Relaxed surfaces of Co7H (R-3m)

Miller indices refer to the conventional cell with roughly a = 2.5 Å, c = 86.3 Å. A slab's termination, or an adsorbate's site, needn't be the most stable one. Unless it was free, the lattice is the bulk crystal's, which may come from another functional.

A (0001) slab (28 Co and 4 H atoms, net moment 44.3 μB), relaxed in r2SCAN with the first 20 atoms held:
32
Lattice="2.4979 0 0 0 4.3264 0 0 0 42.997" pbc="T T F"
Co 1.249 0.721 12.497
Co 0 2.884 12.497
Co 0 1.442 14.528
Co 1.249 3.605 14.528
Co 0 0 16.552
Co 1.249 2.163 16.552
Co 1.249 0.721 18.579
Co 0 2.884 18.579
Co 0 1.442 20.604
Co 1.249 3.605 20.604
Co 0 0 22.628
Co 1.249 2.163 22.628
Co 1.249 0.721 24.653
Co 0 2.884 24.653
Co 0 1.442 26.678
Co 1.249 3.605 26.678
Co 0 0 28.704
Co 1.249 2.163 28.704
Co 1.249 0.721 30.729
Co 0 2.884 30.729
H 0 4.295 7.143
Co 0 1.461 8.125
Co 1.249 3.623 8.127
H 0 2.897 9.235
H 1.249 0.703 9.332
Co 1.249 2.158 10.478
Co 0 4.319 10.504
Co 0 1.449 32.756
Co 1.249 3.606 32.777
Co 0 4.309 34.723
Co 1.249 2.161 34.764
H 0 1.463 35.725

A (0001) slab (14 Co and 2 H atoms, net moment 22.7 μB), relaxed in r2SCAN with the first 9 atoms held:
16
Lattice="2.4979 0 0 -1.2489 2.1632 0 0 0 41.7799" pbc="T T F"
Co 1.249 0.721 12.497
Co 0 1.442 14.528
Co 0 0 16.552
Co 1.249 0.721 18.579
Co 0 1.442 20.604
Co 0 0 22.628
Co 1.249 0.721 24.653
Co 0 1.442 26.678
Co 0 0 28.704
H 0 0 7.203
Co 0 1.442 8.138
H 1.249 0.721 9.249
Co 0 0 10.498
Co 1.249 0.721 30.722
Co 0 1.442 32.765
Co 0 0 34.703
